Relaxed structures: P63/mmc Ta2GaC(0001) on P63mc AlN(11-20)

10 cells of Ta2GaC(0001) on 3 of AlN(11-20), with [1-100] along [1-100]; the film is strained by +0.2% and −3.7% in the plane and +1.6% along its normal. The learned potential PET-MAD placed the film on the substrate, for up to three pairs of terminations. DFT then relaxed up to 6 Å on each side of the interface, with the rest of the substrate held and the rest of the film rigid, and the same atoms of each slab alone.

The interface (72 Al, 20 C, 20 Ga, 72 N and 40 Ta atoms), relaxed in r2SCAN+rVV10:
224
Lattice="0 5.3721 0 -14.9154 0 0 0 0 44.8" pbc="T T F"
N -11.808 0.896 7.057
N -6.837 0.896 7.057
N -1.865 0.896 7.057
N -14.293 4.478 7.058
N -9.321 4.478 7.058
N -4.349 4.478 7.058
Al -10.046 0.734 7.228
Al -5.074 0.734 7.228
Al -0.102 0.734 7.228
Al -12.53 4.64 7.225
Al -7.559 4.64 7.225
Al -2.587 4.64 7.225
Al -12.428 1.804 8.54
Al -7.456 1.804 8.54
Al -2.484 1.804 8.54
Al -9.943 3.568 8.539
Al -4.971 3.568 8.539
Al 0.001 3.568 8.539
N -14.324 1.79 8.577
N -9.353 1.79 8.577
N -4.381 1.79 8.577
N -11.838 3.582 8.575
N -6.867 3.582 8.575
N -1.895 3.582 8.575
N -11.853 0.905 10.133
N -6.881 0.905 10.133
N -1.909 0.905 10.133
N -14.338 4.468 10.132
N -9.366 4.468 10.132
N -4.395 4.468 10.132
Al -9.953 0.891 10.152
Al -4.981 0.891 10.152
Al -0.009 0.891 10.152
Al -12.438 4.482 10.151
Al -7.466 4.482 10.151
Al -2.494 4.482 10.151
N -14.333 1.79 11.685
Al -12.438 1.794 11.687
N -9.361 1.79 11.685
Al -7.466 1.794 11.687
N -4.39 1.79 11.685
Al -2.494 1.794 11.687
N -11.848 3.582 11.684
Al -9.952 3.579 11.687
N -6.876 3.582 11.684
Al -4.98 3.579 11.687
N -1.904 3.582 11.684
Al -0.009 3.579 11.687
N -11.849 0.895 13.234
Al -9.952 0.895 13.234
N -6.878 0.895 13.234
Al -4.98 0.895 13.234
N -1.906 0.895 13.234
Al -0.008 0.895 13.234
N -14.335 4.477 13.234
Al -12.438 4.477 13.234
N -9.364 4.477 13.234
Al -7.466 4.477 13.234
N -4.392 4.477 13.234
Al -2.494 4.477 13.234
N -14.335 1.791 14.784
Al -12.438 1.791 14.784
N -9.364 1.791 14.784
Al -7.466 1.791 14.784
N -4.392 1.791 14.784
Al -2.494 1.791 14.784
N -11.849 3.581 14.784
Al -9.952 3.581 14.784
N -6.878 3.581 14.784
Al -4.98 3.581 14.784
N -1.906 3.581 14.784
Al -0.008 3.581 14.784
N -11.849 0.895 16.335
Al -9.952 0.895 16.335
N -6.878 0.895 16.335
Al -4.98 0.895 16.335
N -1.906 0.895 16.335
Al -0.008 0.895 16.335
N -14.335 4.477 16.335
Al -12.438 4.477 16.335
N -9.364 4.477 16.335
Al -7.466 4.477 16.335
N -4.392 4.477 16.335
Al -2.494 4.477 16.335
N -14.335 1.791 17.886
Al -12.438 1.791 17.886
N -9.364 1.791 17.886
Al -7.466 1.791 17.886
N -4.392 1.791 17.886
Al -2.494 1.791 17.886
N -11.849 3.581 17.886
Al -9.952 3.581 17.886
N -6.878 3.581 17.886
Al -4.98 3.581 17.886
N -1.906 3.581 17.886
Al -0.008 3.581 17.886
N -11.846 0.891 19.431
N -1.901 0.88 19.413
N -14.319 4.472 19.434
Al -12.427 4.47 19.443
N -9.363 4.482 19.441
N -4.405 4.484 19.432
Al -2.505 4.478 19.39
Al -9.951 0.905 19.452
N -6.885 0.914 19.454
Al -4.986 0.908 19.45
Al 0.001 0.886 19.453
Al -7.467 4.485 19.47
Al -2.492 1.778 20.945
N -1.868 3.534 20.868
N -14.325 1.765 21.043
Al -12.427 1.765 20.989
N -9.38 1.812 21.023
Al -7.485 1.819 20.998
N -4.388 1.812 21.01
Al -14.9 3.557 20.963
N -11.865 3.565 20.997
Al -9.961 3.608 20.996
Al -5.003 3.593 20.986
N -6.888 3.614 21.076
Al -2.453 4.458 22.323
N -1.865 0.817 22.426
N -4.342 4.545 22.446
N -11.868 0.807 22.507
N -6.859 0.942 22.535
N -9.328 4.537 22.517
Al -14.911 0.881 22.631
Al -9.965 0.93 22.608
Al -4.99 0.929 22.587
N -14.397 4.436 22.562
Al -12.484 4.4 22.593
Al -7.441 4.527 22.698
N -2.173 3.35 23.827
Al -2.479 1.5 24.027
Al -12.423 1.693 24.041
Al -7.422 1.843 24.049
N -11.813 3.404 23.99
Al -9.992 3.636 23.976
Al -4.089 3.67 24.037
Al -0.327 3.657 24.05
N -4.409 1.767 24.184
N -9.336 1.852 24.164
N -14.417 1.729 24.371
N -7.072 3.766 24.461
Ta -5.587 2.939 26.046
Ta -9.987 0.515 26.133
Ta -4.01 0.461 26.133
Ta -6.999 0.283 26.224
Ta -0.938 0.514 26.184
Ta -8.483 3.047 26.166
Ta -2.432 3.215 26.233
Ta -11.576 3.264 26.189
Ta -13.044 0.518 26.316
Ta -14.419 3.133 26.386
C -7.007 2.138 27.432
C -3.982 2.238 27.364
C -10.033 2.251 27.404
C -5.487 4.802 27.361
C -8.523 4.854 27.389
C -2.518 4.949 27.423
C -1.04 2.24 27.519
C -11.468 4.967 27.451
C -12.935 2.239 27.577
C -14.478 4.917 27.572
Ta -11.445 1.316 28.725
Ta -8.505 1.272 28.676
Ta -5.497 1.269 28.656
Ta -2.543 1.294 28.691
Ta -6.995 3.941 28.699
Ta -9.972 3.982 28.677
Ta -4.041 3.959 28.661
Ta -14.476 1.335 28.8
Ta -12.94 4.036 28.772
Ta -1.065 4.025 28.762
Ga -12.968 0.382 30.902
Ga -9.985 0.382 30.902
Ga -7.002 0.382 30.902
Ga -4.019 0.382 30.902
Ga -1.036 0.382 30.902
Ga -14.46 3.068 30.902
Ga -11.476 3.068 30.902
Ga -8.493 3.068 30.902
Ga -5.51 3.068 30.902
Ga -2.527 3.068 30.902
Ta -14.46 1.315 33.077
Ta -11.477 1.315 33.077
Ta -8.494 1.315 33.077
Ta -5.511 1.315 33.077
Ta -2.528 1.315 33.077
Ta -12.968 4.001 33.077
Ta -9.985 4.001 33.077
Ta -7.002 4.001 33.077
Ta -4.019 4.001 33.077
Ta -1.036 4.001 33.077
C -12.967 2.219 34.359
C -9.984 2.219 34.359
C -7 2.219 34.359
C -4.017 2.219 34.359
C -1.034 2.219 34.359
C -14.458 4.905 34.359
C -11.475 4.905 34.359
C -8.492 4.905 34.359
C -5.509 4.905 34.359
C -2.526 4.905 34.359
Ta -12.967 0.443 35.624
Ta -9.984 0.443 35.624
Ta -7.001 0.443 35.624
Ta -4.018 0.443 35.624
Ta -1.034 0.443 35.624
Ta -14.458 3.129 35.624
Ta -11.475 3.129 35.624
Ta -8.492 3.129 35.624
Ta -5.509 3.129 35.624
Ta -2.526 3.129 35.624
Ga -14.458 1.338 37.787
Ga -11.475 1.338 37.787
Ga -8.492 1.338 37.787
Ga -5.509 1.338 37.787
Ga -2.526 1.338 37.787
Ga -12.967 4.024 37.787
Ga -9.984 4.024 37.787
Ga -7.001 4.024 37.787
Ga -4.018 4.024 37.787
Ga -1.035 4.024 37.787

The strained slab of P63/mmc Ta2GaC(0001) alone (20 C, 20 Ga and 40 Ta atoms), relaxed in r2SCAN+rVV10:
80
Lattice="0 5.3721 0 -14.9154 0 0 0 0 25.6" pbc="T T F"
Ta -12.981 0.443 7.052
Ta -9.998 0.443 7.052
Ta -7.015 0.443 7.052
Ta -4.032 0.443 7.052
Ta -1.049 0.443 7.052
Ta -14.473 3.129 7.052
Ta -11.49 3.129 7.052
Ta -8.506 3.129 7.052
Ta -5.523 3.129 7.052
Ta -2.54 3.129 7.052
C -12.981 2.225 8.265
C -9.998 2.225 8.265
C -7.015 2.225 8.265
C -4.032 2.225 8.265
C -1.049 2.225 8.265
C -14.473 4.911 8.265
C -11.49 4.911 8.265
C -8.506 4.911 8.265
C -5.523 4.911 8.265
C -2.54 4.911 8.265
Ta -14.473 1.321 9.532
Ta -11.49 1.321 9.532
Ta -8.506 1.321 9.532
Ta -5.523 1.321 9.532
Ta -2.54 1.321 9.532
Ta -12.981 4.007 9.532
Ta -9.998 4.007 9.532
Ta -7.015 4.007 9.532
Ta -4.032 4.007 9.532
Ta -1.049 4.007 9.532
Ga -12.981 0.39 11.722
Ga -9.998 0.39 11.722
Ga -7.015 0.39 11.722
Ga -4.032 0.39 11.722
Ga -1.049 0.39 11.722
Ga -14.473 3.076 11.722
Ga -11.489 3.076 11.722
Ga -8.506 3.076 11.722
Ga -5.523 3.076 11.722
Ga -2.54 3.076 11.722
Ta -14.473 1.324 13.897
Ta -11.49 1.324 13.897
Ta -8.507 1.324 13.897
Ta -5.524 1.324 13.897
Ta -2.541 1.324 13.897
Ta -12.981 4.01 13.897
Ta -9.998 4.01 13.897
Ta -7.015 4.01 13.897
Ta -4.032 4.01 13.897
Ta -1.049 4.01 13.897
C -12.98 2.228 15.179
C -9.997 2.228 15.179
C -7.013 2.228 15.179
C -4.03 2.228 15.179
C -1.047 2.228 15.179
C -14.471 4.914 15.179
C -11.488 4.914 15.179
C -8.505 4.914 15.179
C -5.522 4.914 15.179
C -2.539 4.914 15.179
Ta -12.98 0.452 16.444
Ta -9.997 0.452 16.444
Ta -7.014 0.452 16.444
Ta -4.031 0.452 16.444
Ta -1.048 0.452 16.444
Ta -14.471 3.138 16.444
Ta -11.488 3.138 16.444
Ta -8.505 3.138 16.444
Ta -5.522 3.138 16.444
Ta -2.539 3.138 16.444
Ga -14.471 1.347 18.607
Ga -11.488 1.347 18.607
Ga -8.505 1.347 18.607
Ga -5.522 1.347 18.607
Ga -2.539 1.347 18.607
Ga -12.98 4.033 18.607
Ga -9.997 4.033 18.607
Ga -7.014 4.033 18.607
Ga -4.031 4.033 18.607
Ga -1.048 4.033 18.607

The interface (72 Al, 20 C, 20 Ga, 72 N and 40 Ta atoms), relaxed in r2SCAN+rVV10:
224
Lattice="0 5.3721 0 -14.9154 0 0 0 0 44.8" pbc="T T F"
N -11.808 0.896 7.083
N -6.837 0.896 7.083
N -1.865 0.896 7.083
N -14.293 4.478 7.084
N -9.321 4.478 7.084
N -4.349 4.478 7.084
Al -10.046 0.734 7.254
Al -5.074 0.734 7.254
Al -0.102 0.734 7.254
Al -12.53 4.64 7.251
Al -7.559 4.64 7.251
Al -2.587 4.64 7.251
N -14.324 1.79 8.604
Al -12.428 1.804 8.566
N -9.353 1.79 8.604
Al -7.456 1.804 8.566
N -4.381 1.79 8.604
Al -2.484 1.804 8.566
N -11.838 3.582 8.602
Al -9.943 3.568 8.565
N -6.867 3.582 8.602
Al -4.971 3.568 8.565
N -1.895 3.582 8.602
Al 0.001 3.568 8.565
N -11.853 0.905 10.159
Al -9.953 0.891 10.178
N -6.881 0.905 10.159
Al -4.981 0.891 10.178
N -1.909 0.905 10.159
Al -0.009 0.891 10.178
N -14.338 4.468 10.158
Al -12.438 4.482 10.177
N -9.366 4.468 10.158
Al -7.466 4.482 10.177
N -4.395 4.468 10.158
Al -2.494 4.482 10.177
N -14.333 1.79 11.711
Al -12.438 1.794 11.713
N -9.361 1.79 11.711
Al -7.466 1.794 11.713
N -4.39 1.79 11.711
Al -2.494 1.794 11.713
N -11.848 3.582 11.711
Al -9.952 3.579 11.713
N -6.876 3.582 11.711
Al -4.98 3.579 11.713
N -1.904 3.582 11.711
Al -0.009 3.579 11.713
N -11.849 0.895 13.26
Al -9.952 0.895 13.26
N -6.878 0.895 13.26
Al -4.98 0.895 13.26
N -1.906 0.895 13.26
Al -0.008 0.895 13.26
N -14.335 4.477 13.26
Al -12.438 4.477 13.26
N -9.364 4.477 13.26
Al -7.466 4.477 13.26
N -4.392 4.477 13.26
Al -2.494 4.477 13.26
N -14.335 1.791 14.81
Al -12.438 1.791 14.81
N -9.364 1.791 14.81
Al -7.466 1.791 14.81
N -4.392 1.791 14.81
Al -2.494 1.791 14.81
N -11.849 3.581 14.81
Al -9.952 3.581 14.81
N -6.878 3.581 14.81
Al -4.98 3.581 14.81
N -1.906 3.581 14.81
Al -0.008 3.581 14.81
N -11.849 0.895 16.361
Al -9.952 0.895 16.361
N -6.878 0.895 16.361
Al -4.98 0.895 16.361
N -1.906 0.895 16.361
Al -0.008 0.895 16.361
N -14.335 4.477 16.361
Al -12.438 4.477 16.361
N -9.364 4.477 16.361
Al -7.466 4.477 16.361
N -4.392 4.477 16.361
Al -2.494 4.477 16.361
N -14.335 1.791 17.912
Al -12.438 1.791 17.912
N -9.364 1.791 17.912
Al -7.466 1.791 17.912
N -4.392 1.791 17.912
Al -2.494 1.791 17.912
N -11.849 3.581 17.912
Al -9.952 3.581 17.912
N -6.878 3.581 17.912
Al -4.98 3.581 17.912
N -1.906 3.581 17.912
Al -0.008 3.581 17.912
N -11.844 0.897 19.463
Al -9.948 0.897 19.473
N -6.88 0.892 19.459
Al -4.981 0.892 19.468
N -1.907 0.903 19.465
Al -0.01 0.896 19.455
N -14.336 4.479 19.457
Al -12.437 4.478 19.473
N -9.362 4.475 19.465
Al -7.464 4.474 19.463
N -4.39 4.473 19.465
Al -2.493 4.481 19.474
N -14.332 1.796 20.993
Al -12.44 1.796 21.006
N -9.364 1.784 21.046
Al -7.459 1.784 21.013
N -4.393 1.778 21.024
Al -2.502 1.811 21.009
N -11.845 3.587 21.034
Al -9.954 3.576 21.005
N -6.877 3.574 21.01
Al -4.981 3.568 21.009
N -1.908 3.605 21.049
Al -0.005 3.582 21.005
N -6.84 0.87 22.536
N -1.896 0.922 22.549
Al -0.019 0.884 22.529
N -14.3 4.49 22.526
N -9.353 4.494 22.548
N -11.864 0.903 22.56
Al -9.982 0.888 22.607
Al -4.943 0.865 22.606
N -4.404 4.448 22.569
Al -12.413 4.487 22.618
Al -7.463 4.476 22.562
Al -2.516 4.526 22.61
N -14.448 1.812 24.045
Al -9.884 3.513 24.014
Al -7.452 1.73 24.066
Al -12.536 1.803 24.071
N -4.23 1.79 24.081
Al -2.374 1.923 24.063
N -11.731 3.533 24.116
N -6.972 3.525 24.082
Al -5.056 3.505 24.068
Al -14.897 3.623 24.054
N -9.333 1.751 24.15
N -1.865 3.726 24.182
Ga -0.285 1.381 25.985
Ga -7.655 3.971 26.022
Ga -4.018 1.335 26.061
Ga -9.543 1.366 26.097
Ga -11.514 3.81 26.129
Ga -2.082 4.445 26.062
Ga -12.278 1.024 26.286
Ga -6.676 1.08 26.259
Ga -4.859 4.131 26.318
Ga -14.118 4.173 26.259
Ta -9.523 4.876 28.218
Ta -14 2.216 28.303
Ta -11.002 2.206 28.337
Ta -8.03 2.215 28.324
Ta -5.054 2.216 28.329
Ta -2.067 2.229 28.253
Ta -12.513 4.867 28.396
Ta -6.538 4.87 28.385
Ta -3.524 4.934 28.378
Ta -0.593 4.937 28.364
C -10.985 0.419 29.576
C -8.058 0.426 29.566
C -5.047 0.446 29.61
C -13.998 0.451 29.605
C -2.059 0.495 29.611
C -12.503 3.098 29.612
C -9.519 3.14 29.573
C -6.543 3.106 29.616
C -3.541 3.128 29.576
C -0.584 3.13 29.563
Ta -9.52 1.344 30.843
Ta -12.497 1.344 30.864
Ta -6.548 1.345 30.866
Ta -3.557 1.371 30.866
Ta -0.566 1.371 30.86
Ta -14.001 4.031 30.866
Ta -11.003 4.033 30.86
Ta -8.041 4.035 30.856
Ta -5.04 4.034 30.868
Ta -2.06 4.046 30.856
Ga -13.995 2.273 33.038
Ga -11.012 2.273 33.038
Ga -8.029 2.273 33.038
Ga -5.046 2.273 33.038
Ga -2.063 2.273 33.038
Ga -12.504 4.959 33.038
Ga -9.521 4.959 33.038
Ga -6.538 4.959 33.038
Ga -3.555 4.959 33.038
Ga -0.572 4.959 33.038
Ta -12.501 1.347 35.195
Ta -9.518 1.347 35.195
Ta -6.535 1.347 35.195
Ta -3.552 1.347 35.195
Ta -0.569 1.347 35.195
Ta -13.993 4.034 35.195
Ta -11.01 4.034 35.195
Ta -8.027 4.034 35.195
Ta -5.044 4.034 35.195
Ta -2.061 4.034 35.195
C -13.99 0.44 36.478
C -11.007 0.44 36.478
C -8.024 0.44 36.478
C -5.041 0.44 36.478
C -2.058 0.44 36.478
C -12.498 3.126 36.478
C -9.515 3.126 36.478
C -6.532 3.126 36.478
C -3.549 3.126 36.478
C -0.566 3.126 36.478
Ta -13.991 2.229 37.767
Ta -11.008 2.229 37.767
Ta -8.025 2.229 37.767
Ta -5.042 2.229 37.767
Ta -2.058 2.229 37.767
Ta -12.499 4.915 37.767
Ta -9.516 4.915 37.767
Ta -6.533 4.915 37.767
Ta -3.55 4.915 37.767
Ta -0.567 4.915 37.767

The strained slab of P63/mmc Ta2GaC(0001) alone (20 C, 20 Ga and 40 Ta atoms), relaxed in r2SCAN+rVV10:
80
Lattice="0 5.3721 0 -14.9154 0 0 0 0 25.6" pbc="T T F"
Ga -12.489 1.348 6.951
Ga -9.506 1.348 6.951
Ga -6.523 1.348 6.951
Ga -3.54 1.348 6.951
Ga -0.557 1.347 6.951
Ga -13.98 4.034 6.951
Ga -10.997 4.034 6.951
Ga -8.014 4.034 6.951
Ga -5.031 4.034 6.951
Ga -2.048 4.034 6.951
Ta -13.981 2.292 9.183
Ta -10.997 2.292 9.183
Ta -8.014 2.292 9.183
Ta -5.031 2.292 9.183
Ta -2.048 2.292 9.183
Ta -12.489 4.979 9.183
Ta -9.506 4.979 9.183
Ta -6.523 4.979 9.183
Ta -3.54 4.979 9.183
Ta -0.557 4.979 9.183
C -13.981 0.522 10.438
C -10.998 0.522 10.438
C -8.014 0.522 10.438
C -5.031 0.522 10.438
C -2.048 0.522 10.438
C -12.489 3.208 10.438
C -9.506 3.208 10.438
C -6.523 3.208 10.438
C -3.54 3.208 10.438
C -0.557 3.208 10.438
Ta -12.489 1.435 11.703
Ta -9.506 1.435 11.703
Ta -6.523 1.435 11.703
Ta -3.54 1.435 11.703
Ta -0.557 1.435 11.703
Ta -13.981 4.121 11.703
Ta -10.998 4.121 11.703
Ta -8.014 4.121 11.703
Ta -5.031 4.121 11.703
Ta -2.048 4.121 11.703
Ga -13.982 2.351 13.879
Ga -10.999 2.351 13.879
Ga -8.015 2.351 13.879
Ga -5.032 2.351 13.879
Ga -2.049 2.351 13.879
Ga -12.49 5.037 13.879
Ga -9.507 5.037 13.879
Ga -6.524 5.037 13.879
Ga -3.541 5.037 13.879
Ga -0.558 5.037 13.879
Ta -12.488 1.425 16.037
Ta -9.505 1.425 16.037
Ta -6.522 1.425 16.037
Ta -3.538 1.425 16.037
Ta -0.555 1.425 16.037
Ta -13.979 4.112 16.037
Ta -10.996 4.112 16.037
Ta -8.013 4.112 16.037
Ta -5.03 4.112 16.037
Ta -2.047 4.112 16.037
C -13.976 0.518 17.319
C -10.993 0.518 17.319
C -8.01 0.518 17.319
C -5.027 0.518 17.319
C -2.044 0.518 17.319
C -12.484 3.204 17.319
C -9.501 3.204 17.319
C -6.518 3.204 17.319
C -3.535 3.204 17.319
C -0.552 3.204 17.319
Ta -13.977 2.307 18.609
Ta -10.994 2.307 18.609
Ta -8.011 2.307 18.609
Ta -5.028 2.307 18.609
Ta -2.045 2.307 18.609
Ta -12.485 4.993 18.609
Ta -9.502 4.993 18.609
Ta -6.519 4.993 18.609
Ta -3.536 4.993 18.609
Ta -0.553 4.993 18.609
